Relaxed structures from a DFT study of a Si vacancy near the interface of SiO2 on Si(001) under 1.5% biaxial tension

They can include metastable forms and reference structures, such as a clean host or a free molecule. Learned potentials proposed many of the starting structures, and made any amorphous part.

A periodic cell (H6O69Si132, charge -2), relaxed in r2SCAN:
207
Lattice="11.0519 0 0 0 11.0519 0 0.5807 0.1501 29.684" pbc="T T T"
O 2.877 8.357 0.183
O 8.471 2.784 0.286
Si 4.488 4.223 0.695
Si 1.722 7.252 0.656
Si 4 9.484 0.684
Si 1.337 1.325 0.758
Si 7.383 1.641 0.809
Si 7.606 7.547 0.82
Si 9.331 9.287 0.771
Si 9.585 3.856 0.9
Si 2.904 5.556 1.899
Si 2.88 0.055 2.019
Si 8.477 5.646 2.01
Si 0.127 8.365 2.007
Si 5.687 8.381 1.985
Si 5.791 2.863 2.086
Si 8.466 11.059 2.1
Si 0.072 2.686 2.208
Si 4.318 1.447 3.337
Si 1.534 4.203 3.34
Si 4.304 6.93 3.329
Si 7.102 4.285 3.433
Si 9.895 6.931 3.411
Si 1.491 9.745 3.402
Si 7.009 9.756 3.413
Si 9.792 1.336 3.549
Si 5.679 0.091 4.736
Si 2.932 2.834 4.683
Si 2.886 8.318 4.715
Si 8.446 8.333 4.72
Si 8.453 2.855 4.779
Si 0.191 5.557 4.774
Si 5.692 5.632 4.766
Si 0.147 11.051 4.845
Si 4.339 9.705 6.03
Si 1.554 1.453 6.06
Si 7.04 1.481 6.09
Si 4.294 4.222 6.058
Si 9.821 4.229 6.138
Si 7.152 6.934 6.137
Si 1.478 6.985 6.167
Si 9.8 9.675 6.158
Si 3.004 0.093 7.324
Si 8.415 0.073 7.425
Si 0.159 2.81 7.432
Si 5.706 2.899 7.42
Si 2.905 5.582 7.427
Si 5.733 8.339 7.421
Si 8.676 5.754 7.566
Si 11.118 8.34 7.612
Si 1.655 9.759 8.611
Si 4.247 1.542 8.671
Si 7.187 4.263 8.687
Si 4.34 6.945 8.747
Si 9.864 1.365 8.778
Si 1.442 4.279 8.777
Si 6.995 9.817 8.811
Si 5.531 0.148 10.031
Si 11.214 10.872 10.022
Si 2.853 2.835 10.057
Si 8.447 2.786 10.072
Si 5.764 5.568 10.057
Si 11.104 5.73 10.097
Si 2.912 8.303 10.052
Si 10.468 8.327 10.141
Si 8.262 8.894 10.616
Si 1.527 1.301 11.322
Si 6.984 1.405 11.384
Si 4.392 4.109 11.37
Si 9.85 4.178 11.401
Si 1.71 6.721 11.431
Si 4.247 9.731 11.393
Si 7.071 6.988 11.45
Si 8.221 10.718 12.367
Si 11.216 8.069 12.498
Si 11.201 2.661 12.638
Si 5.574 8.287 12.71
Si 5.666 2.763 12.818
Si 3.07 5.397 12.779
Si 8.44 5.521 12.764
Si 2.872 11.064 12.791
Si 9.711 1.085 13.648
Si 1.413 9.502 13.872
Si 1.577 4.027 14.015
Si 7.077 4.169 14.148
Si 4.317 6.919 14.094
Si 9.854 6.867 14.089
Si 6.946 9.619 14.05
Si 4.262 1.4 14.203
Si 8.511 2.53 15.142
Si 11 10.815 15.115
Si 2.788 8.227 15.327
Si 11.26 5.397 15.358
Si 8.382 8.273 15.391
Si 5.846 5.777 15.496
Si 5.652 11.019 15.48
Si 3.069 2.979 15.56
O 0.982 0.819 15.845
Si 10.221 3.572 16.429
Si 7.397 1.112 16.661
Si 4.248 4.653 16.681
Si 1.784 6.574 16.694
Si 4.053 9.689 16.657
Si 9.504 9.851 16.653
Si 0.789 1.968 16.964
O 2.313 2.543 17.011
Si 7.027 7.208 17.022
O 3.03 5.635 17.243
O 8.468 11.024 17.215
H 3.181 10.615 17.441
H 9.665 3.913 17.758
O 6.917 2.06 17.921
O 5.058 4.002 17.957
O 1.031 7.22 18.004
O 10.118 9.064 17.977
Si 5.483 8.621 18.134
O 11.364 1.217 18.328
Si 6.415 3.431 18.619
O 7.62 4.53 18.683
O 9.665 6.504 18.743
Si 10.73 7.744 18.703
Si 8.078 6.096 18.895
O 6.076 9.924 18.991
O 4.918 7.601 19.318
Si 11.131 1.206 19.913
O 5.991 3.073 20.132
O 11.149 8.228 20.202
O 9.54 1.163 20.297
O 0.778 2.54 20.492
O 7.829 6.37 20.506
Si 5.797 10.502 20.479
O 0.715 10.874 20.505
O 4.825 0.74 20.57
O 3.386 2.908 20.77
Si 4.701 7.758 20.915
Si 4.863 2.308 20.985
O 1.752 4.959 21.122
Si 11.098 9.539 21.146
O 7.217 10.981 21.079
O 3.169 7.325 21.243
Si 1.917 3.332 21.317
O 5.064 9.3 21.312
Si 8.761 0.232 21.384
O 9.537 9.864 21.463
O 5.651 6.79 21.795
Si 2.438 6.114 22.036
Si 7.139 6.182 21.96
O 7.08 4.62 22.43
O 5.351 2.531 22.52
O 0.814 9.227 22.533
O 8.849 0.989 22.802
O 1.676 2.879 22.849
O 3.579 5.315 22.863
O 1.393 6.738 23.101
O 7.884 7.023 23.139
Si 6.314 3.526 23.364
H 2.1 3.355 23.571
Si 0.715 8.092 23.678
O 10.23 7.778 24.002
O 7.328 2.591 24.213
Si 8.242 1.248 24.267
O 5.409 4.362 24.419
Si 4.03 5.194 24.399
Si 8.769 7.317 24.467
O 7.377 10.977 24.702
O 4.226 6.665 25.032
O 1.432 8.606 25.022
O 2.813 4.349 25.072
O 9.507 1.535 25.241
O 8.899 5.927 25.307
O 8.156 8.525 25.386
O 5.633 8.928 25.468
H 2.901 10.618 25.459
Si 7.061 9.702 25.677
O 0.837 2.776 25.899
Si 4.716 7.751 26.14
Si 2.24 9.488 26.122
Si 10.391 2.295 26.366
Si 2.116 3.66 26.365
O 9.59 3.677 26.723
O 3.394 8.491 26.736
Si 9.174 5.257 26.763
O 3.246 2.725 27.04
O 5.471 4.199 27.147
O 5.575 6.891 27.227
O 1.214 10.09 27.23
O 7.045 10.359 27.166
O 1.688 4.857 27.347
O 10.395 6.099 27.45
O 10.622 1.179 27.529
O 5.468 1.485 27.49
O 7.786 5.401 27.578
Si 4.697 2.89 27.747
Si 6.193 5.502 27.827
Si 6.272 0.269 28.235
Si 0.64 5.615 28.321
Si 11.305 10.926 28.254
O 10.194 9.91 28.867
O 1.457 6.823 29.02
O 5.224 10.38 29.036
H 7.895 7.453 29.066
O 7.358 0.995 29.181
O 4.517 3.223 29.317
O 11.122 4.526 29.354
O 5.91 5.441 29.421
O 1.087 0.375 29.533
H 2.475 2.414 29.463

A periodic cell (H6O69Si132, charge +2), relaxed in HSE06:
207
Lattice="11.0519 0 0 0 11.0519 0 0.5807 0.1501 29.684" pbc="T T T"
O 2.865 8.333 0.207
O 8.448 2.773 0.305
Si 1.706 7.23 0.627
Si 3.987 9.469 0.65
Si 1.32 1.303 0.724
Si 4.477 4.211 0.655
Si 7.361 1.626 0.786
Si 7.605 7.538 0.8
Si 9.318 9.29 0.759
Si 9.571 3.843 0.873
Si 2.89 5.535 1.872
Si 5.677 8.361 1.942
Si 2.866 0.037 1.986
Si 8.457 5.629 1.982
Si 0.112 8.351 1.978
Si 5.769 2.845 2.061
Si 8.437 11.057 2.099
Si 0.059 2.668 2.175
Si 4.293 1.432 3.301
Si 1.518 4.171 3.302
Si 4.307 6.902 3.269
Si 7.085 4.262 3.395
Si 9.874 6.915 3.363
Si 1.484 9.731 3.354
Si 6.964 9.741 3.379
Si 9.784 1.338 3.527
Si 2.902 8.296 4.631
Si 8.414 8.319 4.648
Si 5.633 0.071 4.713
Si 2.907 2.804 4.654
Si 0.174 5.542 4.712
Si 5.656 5.582 4.711
Si 8.436 2.855 4.764
Si 0.149 11.042 4.788
Si 1.526 1.432 6.032
Si 7.006 1.46 6.042
Si 4.273 4.185 6.021
Si 1.536 6.929 6.038
Si 7.064 6.959 6.041
Si 4.254 9.715 6.005
Si 9.786 9.652 6.05
Si 9.835 4.234 6.118
Si 8.456 0.061 7.356
Si 0.145 2.791 7.399
Si 5.658 2.831 7.383
Si 2.903 5.552 7.386
Si 5.644 8.295 7.372
Si 11.182 8.312 7.397
Si 2.894 11.086 7.355
Si 8.438 5.666 7.485
Si 6.838 9.931 8.547
Si 4.248 1.443 8.662
Si 9.813 1.406 8.746
Si 1.52 4.166 8.721
Si 7.073 4.177 8.728
Si 4.267 6.935 8.746
Si 1.526 9.694 8.686
Si 9.842 7.065 8.895
Si 5.633 5.492 10.042
Si 11.156 10.988 10.033
Si 5.579 0.093 10.088
Si 2.875 2.75 10.067
Si 8.411 2.772 10.083
Si 11.191 5.529 10.094
Si 2.86 8.304 10.064
Si 9.736 9.408 11.13
Si 1.513 1.323 11.376
Si 7.002 1.404 11.421
Si 4.29 4.088 11.419
Si 9.827 4.122 11.417
Si 1.556 6.847 11.418
Si 4.213 9.721 11.389
Si 6.859 6.696 11.623
Si 8.342 10.851 12.512
Si 11.101 8.16 12.644
Si 11.22 2.701 12.696
Si 2.964 5.484 12.747
Si 5.648 8.383 12.674
Si 5.646 2.774 12.844
Si 8.484 5.49 12.816
Si 2.868 11.067 12.813
Si 9.752 1.206 13.789
Si 1.427 9.541 13.948
Si 1.575 4.076 14.049
Si 4.364 6.917 14.037
Si 7.017 9.646 14.073
Si 4.255 1.404 14.225
Si 7.044 4.171 14.2
Si 9.812 6.883 14.185
Si 8.524 2.614 15.244
Si 11.025 10.866 15.195
Si 2.853 8.239 15.309
Si 11.261 5.418 15.395
Si 5.847 5.809 15.503
Si 8.361 8.285 15.462
Si 5.672 11.033 15.472
Si 3.073 2.998 15.579
O 1.014 0.867 15.888
Si 10.248 3.623 16.518
Si 7.384 1.141 16.693
Si 4.251 4.673 16.691
Si 1.797 6.605 16.697
Si 4.086 9.71 16.651
Si 9.508 9.879 16.696
Si 0.811 1.997 17.034
O 2.326 2.596 17.021
Si 7.012 7.214 17.074
O 3.029 5.653 17.215
O 8.462 11.055 17.192
H 3.164 10.657 17.337
H 9.726 4.004 17.843
O 6.88 2.079 17.918
O 5.09 4.047 17.93
O 1.026 7.286 17.951
O 10.114 9.081 17.982
Si 5.467 8.645 18.179
O 11.364 1.235 18.356
Si 6.414 3.453 18.647
O 7.637 4.532 18.658
O 9.673 6.532 18.717
Si 10.739 7.77 18.724
Si 8.106 6.082 18.934
O 6.052 9.957 18.981
O 4.888 7.62 19.316
Si 11.138 1.223 19.961
O 5.967 3.1 20.133
O 11.178 8.255 20.194
O 9.548 1.172 20.314
O 0.783 2.568 20.488
O 7.852 6.351 20.516
Si 5.798 10.519 20.497
O 0.732 10.889 20.518
O 4.836 0.758 20.569
O 3.379 2.916 20.77
Si 4.694 7.767 20.933
Si 4.85 2.32 21.006
O 1.759 4.971 21.134
O 7.234 10.97 21.05
O 3.172 7.327 21.248
Si 11.116 9.556 21.168
Si 1.919 3.348 21.335
O 5.066 9.309 21.301
Si 8.768 0.228 21.396
O 9.551 9.867 21.447
O 5.673 6.8 21.764
Si 7.146 6.179 21.98
Si 2.44 6.122 22.057
O 7.071 4.623 22.438
O 5.352 2.54 22.524
O 0.817 9.23 22.545
O 8.835 0.969 22.814
O 1.673 2.874 22.852
O 3.584 5.33 22.876
O 1.396 6.75 23.11
O 7.892 7.024 23.14
Si 6.312 3.528 23.378
H 2.087 3.34 23.583
Si 0.714 8.096 23.692
O 10.232 7.778 24.01
O 7.325 2.587 24.214
Si 8.228 1.242 24.274
O 5.404 4.357 24.431
Si 4.028 5.189 24.41
Si 8.772 7.321 24.47
O 7.359 10.98 24.718
O 1.425 8.614 25.034
O 2.81 4.338 25.076
O 4.222 6.651 25.056
O 9.492 1.526 25.248
O 8.892 5.933 25.315
O 8.152 8.526 25.383
O 5.628 8.916 25.48
H 2.887 10.638 25.484
Si 7.053 9.693 25.669
O 0.826 2.765 25.899
Si 4.705 7.747 26.146
Si 2.236 9.49 26.125
Si 10.379 2.291 26.354
Si 2.104 3.645 26.352
O 9.586 3.672 26.732
O 3.389 8.495 26.746
Si 9.159 5.247 26.754
O 3.228 2.717 27.053
O 5.462 4.191 27.163
O 7.033 10.341 27.171
O 5.555 6.889 27.251
O 1.205 10.071 27.253
O 1.674 4.831 27.352
O 10.614 1.18 27.533
O 5.459 1.481 27.504
O 10.371 6.084 27.471
O 7.776 5.396 27.586
Si 4.682 2.882 27.733
Si 6.184 5.5 27.814
Si 6.26 0.255 28.212
Si 11.289 10.923 28.232
Si 0.625 5.596 28.299
O 10.173 9.919 28.883
O 1.444 6.796 29.026
O 5.214 10.376 29.041
H 7.907 7.432 29.053
O 7.333 0.961 29.199
O 4.499 3.206 29.318
O 11.127 4.53 29.378
O 5.906 5.432 29.425
O 1.052 0.357 29.545
H 2.484 2.401 29.459

A periodic cell (H6O69Si132, charge -1, net moment 1 μB), relaxed in HSE06:
207
Lattice="11.0519 0 0 0 11.0519 0 0.5807 0.1501 29.684" pbc="T T T"
O 2.851 8.342 0.216
O 8.434 2.778 0.319
Si 4.469 4.219 0.701
Si 1.694 7.239 0.67
Si 3.973 9.474 0.691
Si 1.314 1.318 0.768
Si 7.349 1.633 0.826
Si 7.59 7.552 0.839
Si 9.307 9.302 0.798
Si 9.553 3.849 0.91
Si 2.879 5.545 1.914
Si 2.852 0.043 2.025
Si 8.446 5.642 2.018
Si 0.094 8.36 2.013
Si 5.661 8.371 1.987
Si 8.425 0.016 2.14
Si 5.758 2.853 2.102
Si 11.091 2.674 2.213
Si 4.285 1.434 3.345
Si 1.499 4.182 3.345
Si 4.283 6.92 3.324
Si 7.072 4.28 3.436
Si 9.859 6.927 3.409
Si 1.456 9.742 3.392
Si 6.957 9.748 3.424
Si 9.759 1.359 3.579
Si 2.896 2.814 4.688
Si 2.861 8.315 4.68
Si 8.405 8.327 4.707
Si 5.628 0.077 4.756
Si 8.415 2.885 4.819
Si 0.158 5.556 4.763
Si 5.647 5.603 4.759
Si 0.121 11.049 4.835
Si 4.246 9.704 6.035
Si 1.51 1.444 6.066
Si 7.02 1.455 6.087
Si 4.262 4.193 6.058
Si 1.492 6.957 6.108
Si 7.049 6.973 6.11
Si 9.776 9.661 6.124
Si 9.802 4.281 6.188
Si 2.893 0.045 7.369
Si 8.404 0.039 7.415
Si 5.656 2.834 7.404
Si 11.175 2.808 7.427
Si 2.89 5.57 7.416
Si 5.631 8.34 7.407
Si 11.114 8.29 7.514
Si 8.445 5.737 7.598
Si 4.232 1.463 8.691
Si 7.056 4.19 8.749
Si 1.538 9.697 8.696
Si 6.942 9.784 8.717
Si 9.817 1.386 8.761
Si 1.474 4.214 8.75
Si 4.299 6.917 8.766
Si 9.676 7.257 9.189
Si 5.57 0.087 10.041
Si 2.872 2.802 10.067
Si 8.422 2.772 10.082
Si 5.691 5.528 10.109
Si 11.14 5.585 10.117
Si 2.888 8.305 10.066
Si 11.21 11.012 10.06
Si 9.82 9.319 10.983
Si 7.244 6.928 11.166
Si 1.568 1.337 11.372
Si 7.015 1.36 11.388
Si 4.331 4.101 11.394
Si 9.83 4.123 11.438
Si 1.587 6.833 11.42
Si 4.283 9.693 11.391
Si 8.389 10.77 12.408
Si 5.754 8.239 12.528
Si 11.138 8.167 12.62
Si 11.239 2.684 12.681
Si 3 5.468 12.741
Si 8.408 5.515 12.716
Si 5.671 2.755 12.813
Si 2.911 11.041 12.791
Si 9.76 1.156 13.726
Si 1.458 9.528 13.934
Si 1.594 4.066 14.028
Si 4.404 6.953 13.969
Si 7.023 9.586 13.964
Si 7.089 4.166 14.135
Si 9.809 6.843 14.1
Si 4.285 1.389 14.198
Si 8.534 2.579 15.18
Si 11.034 10.841 15.156
Si 2.883 8.22 15.283
Si 11.267 5.42 15.352
Si 5.849 5.783 15.443
Si 8.376 8.26 15.394
Si 5.719 10.996 15.403
Si 3.088 2.979 15.552
O 1.003 0.825 15.913
Si 10.248 3.612 16.451
Si 7.416 1.113 16.637
Si 4.264 4.664 16.645
Si 4.126 9.696 16.608
Si 9.508 9.845 16.639
Si 1.813 6.595 16.658
Si 0.81 2.005 16.996
O 2.333 2.577 17.004
Si 7.021 7.191 17.016
O 3.04 5.636 17.2
O 8.479 11.023 17.186
H 3.241 10.653 17.332
H 9.723 3.973 17.785
O 6.894 2.051 17.881
O 5.096 4.034 17.907
O 1.044 7.248 17.949
O 10.122 9.057 17.949
Si 5.494 8.624 18.134
O 11.371 1.289 18.364
Si 6.423 3.427 18.592
O 7.644 4.509 18.662
O 9.679 6.51 18.721
Si 10.746 7.747 18.678
Si 8.1 6.073 18.886
O 6.084 9.92 18.988
O 4.896 7.617 19.303
Si 11.129 1.229 19.947
O 5.972 3.068 20.092
O 11.172 8.241 20.166
O 9.539 1.174 20.319
O 7.847 6.342 20.491
Si 5.799 10.5 20.475
O 0.713 10.884 20.498
O 4.828 0.736 20.556
O 0.765 2.551 20.552
O 3.378 2.9 20.758
Si 4.702 7.761 20.905
Si 4.857 2.305 20.963
Si 11.099 9.542 21.123
O 7.217 10.977 21.072
O 1.762 4.956 21.156
O 3.179 7.318 21.246
Si 1.929 3.331 21.347
O 5.064 9.3 21.302
Si 8.76 0.218 21.384
O 9.534 9.851 21.42
O 5.673 6.797 21.761
Si 7.151 6.177 21.947
Si 2.443 6.122 22.055
O 7.069 4.623 22.427
O 5.351 2.538 22.49
O 0.794 9.228 22.516
O 8.848 0.936 22.819
O 1.726 2.866 22.877
O 3.581 5.337 22.893
O 1.391 6.757 23.103
O 7.897 7.012 23.127
Si 6.306 3.521 23.35
H 2.136 3.353 23.596
Si 0.704 8.107 23.672
O 10.225 7.786 24.011
O 7.321 2.575 24.184
Si 8.23 1.236 24.268
O 5.399 4.335 24.419
Si 4.032 5.184 24.421
Si 8.763 7.321 24.463
O 7.358 10.981 24.731
O 1.42 8.638 25.008
O 2.811 4.346 25.096
O 4.238 6.643 25.068
O 9.489 1.543 25.241
O 8.893 5.941 25.318
O 8.136 8.526 25.375
O 5.618 8.921 25.501
H 2.885 10.641 25.502
Si 7.045 9.699 25.689
O 0.822 2.774 25.914
Si 2.218 9.494 26.129
Si 4.698 7.745 26.164
Si 10.372 2.297 26.363
Si 2.1 3.656 26.377
O 9.574 3.68 26.725
O 3.367 8.485 26.736
Si 9.155 5.258 26.765
O 3.226 2.726 27.066
O 5.456 4.195 27.17
O 1.178 10.072 27.242
O 7.022 10.353 27.184
O 5.544 6.891 27.27
O 1.66 4.844 27.365
O 10.597 1.175 27.525
O 5.447 1.483 27.522
O 10.371 6.09 27.473
O 7.765 5.407 27.579
Si 4.678 2.889 27.762
Si 6.175 5.5 27.842
Si 6.249 0.259 28.249
Si 0.614 5.6 28.333
Si 11.281 10.93 28.253
O 10.172 9.934 28.906
O 1.434 6.797 29.049
H 7.891 7.453 29.087
O 5.203 10.372 29.057
O 7.326 0.975 29.215
O 4.495 3.224 29.333
O 11.093 4.523 29.378
O 5.902 5.429 29.44
O 1.077 0.391 29.52
H 2.482 2.429 29.516

A periodic cell (H6O69Si132, charge -2), relaxed in HSE06:
207
Lattice="11.0519 0 0 0 11.0519 0 0.5807 0.1501 29.684" pbc="T T T"
O 2.887 8.343 0.216
O 8.467 2.781 0.324
Si 4.506 4.226 0.71
Si 1.731 7.241 0.68
Si 4.009 9.475 0.704
Si 1.354 1.322 0.774
Si 7.382 1.637 0.838
Si 9.353 9.306 0.815
Si 9.585 3.851 0.922
Si 7.638 7.554 0.856
Si 2.92 5.551 1.923
Si 2.889 0.045 2.038
Si 8.488 5.642 2.039
Si 0.145 8.366 2.031
Si 5.707 8.378 1.995
Si 8.459 0.016 2.147
Si 5.794 2.859 2.114
Si 0.078 2.676 2.216
Si 4.339 6.923 3.329
Si 4.324 1.438 3.364
Si 1.543 4.183 3.351
Si 9.903 6.936 3.423
Si 1.519 9.736 3.423
Si 6.992 9.758 3.444
Si 7.118 4.274 3.457
Si 9.805 1.348 3.578
Si 2.93 2.814 4.706
Si 2.959 8.326 4.709
Si 8.446 8.337 4.722
Si 5.668 0.09 4.789
Si 8.463 2.858 4.824
Si 0.212 5.566 4.764
Si 5.692 5.607 4.773
Si 0.164 11.046 4.846
Si 1.551 1.434 6.084
Si 7.073 1.45 6.129
Si 4.305 4.196 6.07
Si 1.574 6.966 6.095
Si 7.086 6.986 6.124
Si 4.33 9.712 6.113
Si 9.805 9.678 6.144
Si 9.865 4.249 6.158
Si 0.162 2.793 7.439
Si 5.689 2.839 7.425
Si 2.948 5.58 7.43
Si 2.905 11.081 7.413
Si 8.446 0.046 7.482
Si 8.494 5.68 7.524
Si 0.165 8.32 7.466
Si 5.763 8.383 7.507
Si 4.282 1.439 8.704
Si 1.553 4.174 8.739
Si 9.886 1.382 8.81
Si 7.094 4.212 8.763
Si 4.33 6.97 8.779
Si 1.49 9.762 8.785
Si 9.838 7.113 8.972
Si 7.184 9.713 8.951
Si 5.618 0.063 10.045
Si 2.943 2.801 10.071
Si 8.428 2.765 10.088
Si 11.209 5.523 10.071
Si 5.753 5.611 10.108
Si 2.866 8.322 10.079
Si 11.079 10.943 10.232
Si 8.745 8.674 10.674
Si 1.54 1.351 11.301
Si 6.982 1.394 11.415
Si 9.819 4.146 11.42
Si 4.351 4.176 11.392
Si 1.521 6.87 11.421
Si 7.149 7.003 11.448
Si 4.245 9.729 11.397
Si 8.318 10.715 12.316
Si 10.883 8.184 12.415
Si 11.213 2.676 12.645
Si 2.941 5.493 12.725
Si 5.611 8.3 12.675
Si 5.623 2.779 12.814
Si 8.421 5.503 12.788
Si 2.826 11.055 12.768
Si 9.712 1.108 13.637
Si 1.302 9.483 13.792
Si 1.551 4.064 14.007
Si 4.295 6.947 14.03
Si 6.974 9.646 14.002
Si 7.051 4.151 14.145
Si 9.819 6.861 14.112
Si 4.226 1.388 14.181
Si 8.496 2.529 15.127
Si 10.975 10.821 15.099
Si 2.738 8.237 15.251
Si 11.227 5.397 15.362
Si 5.807 5.78 15.449
Si 8.335 8.262 15.38
Si 5.64 11.011 15.436
Si 3.047 2.983 15.529
O 0.963 0.775 15.882
Si 10.202 3.562 16.413
Si 7.371 1.109 16.629
Si 4.222 4.66 16.645
Si 4.017 9.691 16.594
Si 9.464 9.847 16.616
Si 1.762 6.583 16.655
Si 0.771 1.965 16.952
O 2.287 2.554 16.973
Si 6.972 7.209 17.002
O 3.013 5.652 17.2
O 8.435 11.021 17.185
H 3.159 10.626 17.379
H 9.66 3.899 17.749
O 6.886 2.07 17.877
O 5.044 4.021 17.917
O 10.1 9.072 17.935
O 1.009 7.235 17.961
Si 5.425 8.623 18.103
O 11.359 1.27 18.346
Si 6.391 3.437 18.581
O 7.599 4.532 18.658
O 9.635 6.524 18.708
Si 10.709 7.756 18.661
Si 8.055 6.097 18.869
O 6.013 9.928 18.959
O 4.868 7.616 19.302
Si 11.12 1.224 19.924
O 5.958 3.074 20.091
O 11.133 8.243 20.158
O 9.531 1.175 20.308
O 0.76 2.544 20.536
O 7.826 6.358 20.487
Si 5.776 10.5 20.452
O 0.7 10.883 20.492
O 4.813 0.741 20.567
O 3.37 2.903 20.781
Si 4.689 7.764 20.901
Si 4.852 2.309 20.966
O 7.208 10.966 21.03
Si 11.083 9.542 21.113
O 1.749 4.956 21.154
Si 1.911 3.33 21.342
O 3.167 7.321 21.255
O 5.055 9.303 21.299
Si 8.743 0.223 21.365
O 9.524 9.861 21.434
O 5.658 6.804 21.769
Si 7.14 6.187 21.942
Si 2.434 6.12 22.052
O 7.067 4.632 22.426
O 5.358 2.537 22.493
O 0.793 9.224 22.5
O 8.813 0.951 22.799
O 1.687 2.876 22.875
O 3.571 5.333 22.89
O 1.384 6.753 23.106
O 7.891 7.016 23.128
Si 6.309 3.527 23.348
H 2.11 3.359 23.589
Si 0.704 8.111 23.661
O 10.224 7.798 24.004
O 7.325 2.59 24.193
Si 8.233 1.248 24.262
O 5.399 4.341 24.415
Si 4.034 5.191 24.415
Si 8.765 7.327 24.457
O 7.367 10.993 24.737
O 1.427 8.647 24.994
O 2.819 4.354 25.1
O 4.251 6.652 25.055
O 9.507 1.554 25.218
O 8.91 5.949 25.314
O 8.141 8.533 25.372
O 5.628 8.932 25.507
H 2.905 10.635 25.49
Si 7.056 9.708 25.695
O 0.843 2.774 25.919
Si 2.229 9.494 26.119
Si 4.711 7.748 26.16
Si 10.387 2.298 26.355
Si 2.12 3.658 26.385
O 9.591 3.684 26.712
O 3.373 8.48 26.726
Si 9.179 5.264 26.761
O 3.255 2.732 27.066
O 5.486 4.197 27.166
O 1.192 10.079 27.228
O 7.045 10.359 27.188
O 5.56 6.89 27.258
O 1.685 4.844 27.375
O 10.605 1.17 27.51
O 5.472 1.486 27.525
O 10.401 6.091 27.464
O 7.789 5.416 27.573
Si 4.707 2.894 27.767
Si 6.2 5.504 27.84
Si 6.276 0.266 28.26
Si 0.638 5.606 28.341
Si 11.306 10.937 28.251
O 10.211 9.938 28.916
O 1.462 6.801 29.055
H 7.943 7.453 29.102
O 5.232 10.375 29.062
O 7.355 0.985 29.217
O 4.531 3.234 29.334
O 11.11 4.528 29.377
O 5.933 5.436 29.436
O 1.12 0.415 29.495
H 2.531 2.435 29.53
